Relaxed point defects in Li2MgSiO4 (Pc)

Each is one defect in a periodic cell, named by the atoms that it adds and removes. Nearby atoms may have rearranged, and its site needn't be the most stable one. Unless it was free, the lattice is the bulk crystal's, which may come from another functional.

One O vacancy (Li32Mg16O63Si16), relaxed in r2SCAN:
127
Lattice="-9.7982 0 6.2326 19.6215 0 0.0352 9.7856 10.6828 -12.4828" pbc="T T T"
Li 7.352 9.713 -9.373
Li 12.233 9.736 -9.37
Li 17.166 9.72 -9.359
Li 22.079 9.726 -9.353
O 9.32 9.705 -9.15
O 14.216 9.713 -9.131
O 19.131 9.707 -9.127
O 24.04 9.709 -9.118
Li 7.356 7.183 -7.796
Li 12.261 7.194 -7.793
Li 17.162 7.188 -7.779
Li 22.074 7.187 -7.77
O 9.342 7.378 -7.818
O 14.247 7.377 -7.807
O 19.149 7.375 -7.794
O 24.052 7.374 -7.789
Si 4.941 8.928 -7.808
Si 9.85 8.935 -7.803
Si 14.755 8.933 -7.79
Si 19.663 8.927 -7.785
O 6.575 8.967 -7.79
O 11.485 8.979 -7.784
O 16.39 8.979 -7.777
O 21.297 8.975 -7.773
O 4.404 9.703 -6.459
O 9.313 9.703 -6.452
O 14.231 9.705 -6.436
O 19.134 9.697 -6.432
Li 4.915 6.301 -6.255
Li 9.815 6.316 -6.253
Li 14.721 6.304 -6.239
Li 19.629 6.301 -6.228
Mg 2.445 9.788 -6.227
Mg 7.355 9.784 -6.219
Mg 12.271 9.79 -6.209
Mg 17.172 9.781 -6.19
O 6.88 6.309 -6.021
O 11.779 6.321 -6.016
O 16.684 6.316 -6.005
O 21.595 6.317 -5.997
O 13.944 7.049 -4.657
Si 2.501 7.098 -4.688
O 4.136 7.051 -4.674
Si 7.405 7.094 -4.679
O 9.041 7.051 -4.666
Si 12.31 7.1 -4.672
Si 17.214 7.092 -4.66
O 6.892 8.647 -4.696
O 16.702 8.644 -4.674
O 1.987 8.651 -4.706
O 11.801 8.654 -4.688
Li 0.003 8.832 -4.683
Li 4.904 8.84 -4.677
Li 9.815 8.841 -4.676
Li 14.721 8.838 -4.658
O 18.849 7.045 -4.648
O 1.969 6.325 -3.338
O 6.876 6.324 -3.326
O 11.777 6.327 -3.321
O 16.682 6.318 -3.31
Li 2.473 4.379 -3.142
Li 7.377 4.372 -3.121
Li 12.271 4.383 -3.115
Li 17.178 4.377 -3.108
Mg 0.01 6.241 -3.105
Mg 4.917 6.241 -3.096
Mg 14.723 6.239 -3.078
Mg 9.82 6.255 -3.083
O 4.437 4.362 -2.905
O 9.347 4.376 -2.893
O 14.235 4.361 -2.882
O 19.144 4.364 -2.877
Li 2.464 1.844 -1.573
O 4.448 2.029 -1.578
O 9.349 2.039 -1.578
O 14.255 2.028 -1.556
Si 0.058 3.586 -1.573
O 1.692 3.634 -1.562
Si 4.959 3.583 -1.559
Li 7.36 1.845 -1.546
Li 12.246 1.836 -1.546
Li 17.181 1.842 -1.516
O 19.169 2.031 -1.55
O 6.593 3.634 -1.538
Si 9.868 3.589 -1.548
O 11.502 3.635 -1.531
Si 14.77 3.581 -1.54
O 16.404 3.627 -1.53
O -0.472 4.356 -0.218
O 4.421 4.354 -0.208
O 9.33 4.359 -0.2
O 14.249 4.353 -0.185
Li -0.015 0.928 -0.063
Li 4.912 0.963 -0.006
Li 9.828 0.963 -0.012
Li 14.772 0.974 0.027
Mg -2.438 4.425 0.02
Mg 2.466 4.447 0.015
Mg 7.372 4.441 0.036
Mg 12.29 4.44 0.046
O 1.94 0.983 0.21
O 6.876 0.976 0.23
O 11.789 0.98 0.235
O 16.765 0.984 0.262
O 1.966 3.318 1.536
Si -2.235 1.731 1.588
O 4.104 1.702 1.582
O 9.047 1.711 1.577
O 13.957 1.707 1.594
Si 2.469 1.759 1.558
Si 7.412 1.756 1.57
Si 12.324 1.756 1.578
O -2.829 3.289 1.555
O 6.897 3.308 1.557
O 11.811 3.31 1.564
Li -4.844 3.471 1.56
Li 4.912 3.492 1.572
Li 9.831 3.497 1.576
Li 0.008 3.61 1.569
O -2.9 0.971 2.926
O 1.898 0.995 2.893
O 6.882 0.983 2.921
O 11.785 0.983 2.927
Mg -4.858 0.902 3.125
Mg -0.088 0.925 3.078
Mg 4.924 0.902 3.15
Mg 9.829 0.9 3.15
